Relaxed surfaces of MnAlIn2Ti4 (P4/mmm)

Miller indices refer to the conventional cell with roughly a = 4.1 Å, c = 8.2 Å. A slab's termination, or an adsorbate's site, needn't be the most stable one. Unless it was free, the lattice is the bulk crystal's, which may come from another functional.

A (001) slab (2 Al, 4 In, 2 Mn and 8 Ti atoms, net moment 0.5 μB), relaxed in r2SCAN with the first 6 atoms held:
16
Lattice="4.1288 0 0 0 4.1288 0 0 0 28.9341" pbc="T T F"
In 0 0 13.346
In 2.064 2.064 13.346
Ti 2.064 0 15.588
Ti 0 2.064 15.588
Mn 0 0 17.465
Al 2.064 2.064 17.465
Ti 2.064 0 7.456
Ti 0 2.064 7.456
Mn 0 0 9.209
Al 2.064 2.064 9.261
Ti 2.064 0 11.102
Ti 0 2.064 11.102
Ti 2.064 0 19.325
Ti 0 2.064 19.325
In 0 0 21.594
In 2.064 2.064 21.611

A (100) slab (6 Al, 12 In, 6 Mn and 24 Ti atoms), relaxed in r2SCAN with the first 16 atoms held:
48
Lattice="4.1288 0 0 0 16.4768 0 0 0 25.022" pbc="T T F"
Mn 0 0 11.479
Ti 2.064 1.877 11.479
In 0 4.119 11.479
Ti 2.064 6.362 11.479
Mn 0 8.238 11.479
Ti 2.064 10.115 11.479
In 0 12.358 11.479
Ti 2.064 14.6 11.479
Al 2.064 0 13.543
Ti 0 1.877 13.543
In 2.064 4.119 13.543
Ti 0 6.362 13.543
Al 2.064 8.238 13.543
Ti 0 10.115 13.543
In 2.064 12.358 13.543
Ti 0 14.6 13.543
In 0 4.119 7.039
In 0 12.358 7.039
Ti 2.064 1.86 7.431
Ti 2.064 6.378 7.431
Ti 2.064 10.098 7.431
Ti 2.064 14.617 7.431
Mn 0 0 7.607
Mn 0 8.238 7.607
In 2.064 4.119 9.335
In 2.064 12.358 9.335
Ti 0 1.935 9.423
Ti 0 6.304 9.423
Ti 0 10.173 9.423
Ti 0 14.542 9.423
Al 2.064 0 9.484
Al 2.064 8.238 9.484
Mn 0 0 15.582
Ti 2.064 1.918 15.582
In 0 4.119 15.647
Ti 2.064 6.32 15.582
Mn 0 8.238 15.582
Ti 2.064 10.156 15.582
In 0 12.358 15.647
Ti 2.064 14.559 15.582
Al 2.064 0 17.512
Ti 0 1.866 17.493
Ti 0 6.373 17.493
Al 2.064 8.238 17.512
Ti 0 10.104 17.493
Ti 0 14.611 17.493
In 2.064 4.119 17.887
In 2.064 12.358 17.887

A (111) slab (8 Al, 16 In, 8 Mn and 32 Ti atoms), relaxed in r2SCAN:
64
Lattice="5.839 0 0 0 17.4808 0 0 0 25.7073" pbc="T T F"
Mn 0 7.643 7.407
Al 2.92 7.597 7.485
Ti 1.454 5.387 8.225
Ti 4.385 5.387 8.225
In 0 2.679 8.414
In 2.92 2.697 8.423
In 0 11.652 8.489
In 2.92 11.679 8.543
Ti 1.439 14.421 8.459
Ti 4.4 14.421 8.459
Ti 1.476 9.031 9.315
Ti 4.363 9.031 9.315
Ti 1.431 0.075 9.387
Ti 4.408 0.075 9.387
Mn 2.92 6.741 10.122
Al 0 6.769 10.129
Mn 0 15.503 10.313
Al 2.92 15.494 10.424
Ti 1.457 4.481 10.777
Ti 4.382 4.481 10.777
Ti 1.45 13.266 10.909
Ti 4.389 13.266 10.909
In 2.92 1.883 11.345
In 0 1.908 11.369
In 0 10.697 11.402
In 2.92 10.703 11.434
Ti 1.467 8.112 12.062
Ti 4.372 8.112 12.062
Ti 1.432 16.873 12.201
Ti 4.407 16.873 12.201
Mn 0 5.82 12.73
Al 2.92 5.807 12.777
Al 0 14.563 12.93
Mn 2.92 14.55 12.977
Ti 1.488 3.498 13.506
Ti 4.351 3.498 13.506
Ti 1.452 12.259 13.645
Ti 4.387 12.259 13.645
In 2.92 0.982 14.338
In 0 9.668 14.272
In 2.92 9.674 14.305
In 0 1.006 14.362
Ti 1.469 7.105 14.798
Ti 4.37 7.105 14.798
Ti 1.463 15.889 14.93
Ti 4.376 15.889 14.93
Al 0 4.876 15.284
Mn 2.92 4.868 15.394
Mn 0 13.63 15.585
Al 2.92 13.601 15.578
Ti 1.489 2.815 16.32
Ti 4.351 2.815 16.32
Ti 1.443 11.34 16.392
Ti 4.396 11.34 16.392
Ti 1.48 5.95 17.248
Ti 4.359 5.95 17.248
In 0 8.692 17.164
In 2.92 8.719 17.218
In 0 0.193 17.284
In 2.92 0.211 17.293
Ti 1.465 14.983 17.482
Ti 4.374 14.983 17.482
Al 0 12.773 18.221
Mn 2.92 12.727 18.3

A (112) slab (10 Al, 20 In, 10 Mn and 40 Ti atoms), relaxed in r2SCAN:
80
Lattice="5.839 0 0 0 20.1955 0 0 0 24.4393" pbc="T T F"
In 0 3.3 7.177
In 2.92 3.293 7.173
In 0 13.398 7.177
In 2.92 13.391 7.173
Ti 1.474 0.632 7.449
Ti 4.365 0.632 7.449
Al 0 8.269 7.418
Ti 1.474 10.73 7.449
Ti 4.365 10.73 7.449
Al 0 18.367 7.418
Mn 2.92 8.29 7.519
Mn 2.92 18.387 7.519
Ti 1.466 5.901 7.712
Ti 4.373 5.901 7.712
Ti 1.466 15.999 7.712
Ti 4.373 15.999 7.712
Ti 1.45 9.1 9.71
Ti 4.389 9.1 9.71
Ti 1.45 19.197 9.71
Ti 4.389 19.197 9.71
In 0 1.699 9.779
In 2.92 1.702 9.798
Mn 0 6.705 9.85
In 0 11.797 9.779
In 2.92 11.8 9.798
Mn 0 16.803 9.85
Ti 1.459 4.329 9.939
Ti 4.38 4.329 9.939
Al 2.92 6.7 9.901
Ti 1.459 14.427 9.939
Ti 4.38 14.427 9.939
Al 2.92 16.798 9.901
Ti 1.451 7.409 12.14
Ti 4.388 7.409 12.14
Ti 1.451 17.507 12.14
Ti 4.388 17.507 12.14
Al 0 5.033 12.22
Mn 2.92 5.033 12.22
In 0 10.082 12.22
In 2.92 10.082 12.22
Al 0 15.131 12.22
Mn 2.92 15.131 12.22
In 0 20.18 12.22
In 2.92 20.18 12.22
Ti 1.451 2.658 12.299
Ti 4.388 2.658 12.299
Ti 1.451 12.755 12.299
Ti 4.388 12.755 12.299
Al 2.92 3.366 14.538
Ti 1.459 5.737 14.5
Ti 4.38 5.737 14.5
Al 2.92 13.464 14.538
Ti 1.459 15.835 14.5
Ti 4.38 15.835 14.5
Mn 0 3.361 14.59
In 2.92 8.364 14.642
Mn 0 13.459 14.59
In 2.92 18.462 14.642
Ti 1.45 0.967 14.729
Ti 4.389 0.967 14.729
In 0 8.367 14.66
Ti 1.45 11.065 14.729
Ti 4.389 11.065 14.729
In 0 18.465 14.66
Ti 1.466 4.165 16.728
Ti 4.373 4.165 16.728
Ti 1.466 14.263 16.728
Ti 4.373 14.263 16.728
Mn 2.92 1.777 16.921
Mn 2.92 11.874 16.921
Al 0 1.797 17.021
Ti 1.474 9.434 16.99
Ti 4.365 9.434 16.99
Al 0 11.895 17.021
Ti 1.474 19.532 16.99
Ti 4.365 19.532 16.99
In 0 6.766 17.262
In 2.92 6.773 17.266
In 0 16.864 17.262
In 2.92 16.871 17.266

A (201) slab (12 Al, 24 In, 12 Mn and 48 Ti atoms), relaxed in r2SCAN:
96
Lattice="8.2576 0 0 0 16.9862 0 0 0 26.7149" pbc="T T F"
In 2.069 3.544 7.165
In 8.253 12.269 7.203
Ti 0.088 5.606 8.143
Ti 1.929 14.301 8.135
Ti 6.328 14.325 8.133
Ti 4.043 5.623 8.159
Al 6.204 7.341 8.535
Al 2.054 7.429 8.558
Mn 4.125 15.823 8.714
Ti 2.092 0.64 8.816
Mn 0.001 15.923 8.793
Ti 6.166 0.567 8.851
Ti 8.242 9.262 8.901
Ti 4.144 9.173 8.99
In 4.2 2.828 9.078
In 8.188 2.803 9.071
In 2.114 11.462 9.113
In 6.138 11.476 9.11
Ti 6.199 4.987 9.889
Ti 2.06 5.051 9.916
Ti 0.004 13.65 10.045
Ti 4.123 13.595 9.979
Mn 4.129 6.949 10.372
Mn 0 6.959 10.36
Al 6.176 15.444 10.593
Al 2.081 15.463 10.574
Ti 2.036 8.877 10.834
Ti 6.221 8.874 10.801
Ti 0.008 0.315 10.914
Ti 4.122 0.33 10.899
In 2.062 2.445 11.24
In 6.196 2.43 11.279
In 4.128 10.996 11.317
In 8.256 11.021 11.297
Ti 4.136 4.626 11.833
Ti 8.252 4.624 11.836
Ti 2.076 13.122 11.995
Ti 6.181 13.113 11.995
Al 2.063 6.483 12.287
Al 6.194 6.487 12.263
Mn 4.126 14.996 12.428
Mn 0.002 14.989 12.453
Ti 4.134 8.313 12.773
Ti 8.251 8.312 12.799
Ti 2.07 16.832 12.947
Ti 6.188 16.84 12.938
In 0.001 1.987 13.359
In 4.129 1.992 13.355
In 2.063 10.485 13.362
In 6.192 10.481 13.355
Ti 2.059 4.126 13.777
Ti 6.199 4.133 13.768
Ti 0.005 12.652 13.943
Ti 4.122 12.653 13.917
Mn 4.131 5.976 14.263
Mn 8.255 5.969 14.288
Al 6.192 14.482 14.429
Al 2.065 14.479 14.453
Ti 6.205 7.843 14.721
Ti 2.052 7.852 14.72
Ti 0.008 16.339 14.883
Ti 4.123 16.341 14.879
In 2.067 1.549 15.436
In 4.127 9.945 15.419
In 0 9.97 15.399
In 6.191 1.533 15.474
Ti 8.251 3.649 15.816
Ti 4.137 3.664 15.8
Ti 2.092 12.092 15.916
Ti 6.165 12.088 15.882
Al 2.047 5.521 16.122
Al 6.21 5.502 16.142
Mn 0 14.017 16.344
Mn 4.129 14.007 16.356
Ti 4.133 7.315 16.671
Ti 8.252 7.371 16.737
Ti 6.188 15.915 16.8
Ti 2.071 15.978 16.826
In 0.072 1.151 17.638
In 4.06 1.175 17.644
In 2.009 9.489 17.607
In 6.243 9.504 17.603
Ti 0.016 11.792 17.727
Ti 4.113 11.704 17.816
Ti 6.221 3.337 17.897
Ti 2.039 3.411 17.861
Mn 4.13 5.042 17.922
Mn 8.254 5.141 18.002
Al 6.183 13.537 18.158
Al 2.075 13.625 18.182
Ti 2.2 6.64 18.582
Ti 6.058 6.664 18.58
Ti 8.172 15.342 18.556
Ti 4.217 15.36 18.573
In 4.125 8.695 19.513
In 6.198 0.435 19.55

A (113) slab (12 Al, 24 In, 12 Mn and 48 Ti atoms, net moment 2.6 μB), relaxed in r2SCAN:
96
Lattice="5.839 0 0 0 24.0485 0 0 0 26.7017" pbc="T T F"
Al 0 2.865 7.577
In 2.92 22.235 7.639
In 0 22.217 7.669
Mn 2.92 2.821 7.825
Ti 1.435 0.656 8.192
Ti 4.404 0.656 8.192
Ti 1.462 11.716 8.318
Ti 4.377 11.716 8.318
Al 2.92 14.04 8.483
Ti 1.488 4.847 8.642
Ti 4.351 4.847 8.642
Mn 0 14.014 8.581
In 2.92 7.454 8.883
In 0 7.424 8.962
Ti 1.439 16.409 8.974
Ti 4.4 16.409 8.974
In 2.92 19.048 9.15
In 0 19.057 9.095
Ti 1.461 9.736 10.134
Ti 4.378 9.736 10.134
Ti 1.443 21.507 10.074
Ti 4.396 21.507 10.074
Ti 1.44 2.382 10.332
Ti 4.399 2.382 10.332
Mn 0 23.834 10.333
Al 2.92 23.878 10.36
Mn 2.92 12.03 10.522
Al 0 12.028 10.6
Ti 1.47 14.375 10.91
Ti 4.369 14.375 10.91
In 0 5.033 11.13
In 2.92 5.044 11.158
In 2.92 16.968 11.449
In 0 16.973 11.475
Ti 1.461 7.574 11.866
Ti 4.378 7.574 11.866
Ti 1.457 19.507 11.962
Ti 4.382 19.507 11.962
Mn 2.92 21.895 12.332
Mn 0 9.919 12.444
Al 0 21.852 12.394
Al 2.92 9.904 12.463
Ti 1.432 0.178 12.643
Ti 4.408 0.178 12.643
Ti 1.472 12.25 12.92
Ti 4.367 12.25 12.92
In 0 2.807 13.089
In 2.92 2.799 13.082
In 0 14.87 13.62
In 2.92 14.862 13.613
Ti 1.447 5.419 13.782
Ti 4.392 5.419 13.782
Ti 1.488 17.49 14.059
Ti 4.351 17.49 14.059
Al 0 7.765 14.239
Mn 2.92 7.75 14.257
Al 2.92 19.865 14.308
Mn 0 19.822 14.369
Ti 1.463 22.21 14.74
Ti 4.376 22.21 14.74
Ti 1.458 10.095 14.835
Ti 4.381 10.095 14.835
In 2.92 0.696 15.226
In 0 0.7 15.252
In 0 12.625 15.544
In 2.92 12.635 15.572
Ti 1.449 3.294 15.792
Ti 4.39 3.294 15.792
Al 2.92 5.641 16.102
Mn 0 5.639 16.18
Al 0 17.839 16.341
Ti 1.479 15.287 16.369
Ti 4.36 15.287 16.369
Mn 2.92 17.883 16.369
Ti 1.458 7.932 16.568
Ti 4.381 7.932 16.568
Ti 1.476 20.211 16.627
Ti 4.363 20.211 16.627
In 0 22.67 17.552
In 2.92 22.66 17.606
Ti 1.48 1.259 17.728
Ti 4.359 1.259 17.728
In 2.92 10.245 17.74
In 0 10.215 17.818
Mn 2.92 3.655 18.121
Ti 1.431 12.821 18.06
Ti 4.408 12.821 18.06
Al 0 3.628 18.218
Ti 1.458 5.953 18.383
Ti 4.381 5.953 18.383
Ti 1.485 17.013 18.51
Ti 4.354 17.013 18.51
Mn 0 14.847 18.876
In 2.92 19.501 19.033
Al 2.92 14.803 19.124
In 0 19.482 19.063

A (001) slab (8 Al, 16 In, 8 Mn and 32 Ti atoms), relaxed in r2SCAN:
64
Lattice="4.1288 0 0 0 16.5152 0 0 0 31.1768" pbc="T T F"
In 0 0.174 7.404
In 2.064 10.111 7.369
In 0 12.33 7.4
In 2.064 14.486 7.382
Ti 0 6.191 9.644
Ti 0 10.323 9.568
Ti 2.064 12.414 9.635
Ti 0 14.416 9.638
Ti 2.064 16.505 9.572
Ti 0 2.056 9.652
Ti 2.064 4.139 9.674
Ti 2.064 8.252 9.653
Mn 0 4.138 11.42
Mn 0 8.268 11.436
Al 2.064 2.04 11.466
Al 2.064 6.199 11.475
Al 2.064 10.336 11.471
Mn 0 12.388 11.496
Al 2.064 14.472 11.495
Mn 0 16.511 11.462
Ti 0 2.065 13.333
Ti 2.064 4.126 13.317
Ti 0 6.196 13.326
Ti 2.064 8.263 13.334
Ti 2.064 0.008 13.362
Ti 0 10.327 13.353
Ti 2.064 12.392 13.363
Ti 0 14.457 13.361
In 0 0.003 15.599
In 2.064 2.069 15.583
In 0 4.132 15.568
In 2.064 6.195 15.572
In 0 8.261 15.578
In 2.064 10.327 15.594
In 0 12.39 15.609
In 2.064 14.452 15.605
Ti 2.064 0.005 17.843
Ti 0 2.069 17.823
Ti 2.064 4.134 17.814
Ti 0 6.2 17.816
Ti 2.064 8.265 17.815
Ti 0 10.323 17.844
Ti 2.064 12.383 17.86
Ti 0 14.454 17.851
Mn 0 0.011 19.74
Al 2.064 2.078 19.705
Mn 0 4.131 19.68
Al 2.064 6.215 19.682
Mn 0 8.253 19.715
Al 2.064 10.298 19.712
Al 2.064 14.456 19.701
Mn 0 12.395 19.757
Ti 2.064 4.156 21.541
Ti 0 6.158 21.539
Ti 0 10.314 21.526
Ti 2.064 12.397 21.503
Ti 0 14.448 21.532
Ti 2.064 16.509 21.523
Ti 0 2.065 21.608
Ti 2.064 8.247 21.605
In 2.064 1.852 23.807
In 0 4.072 23.777
In 2.064 6.228 23.795
In 0 8.431 23.773
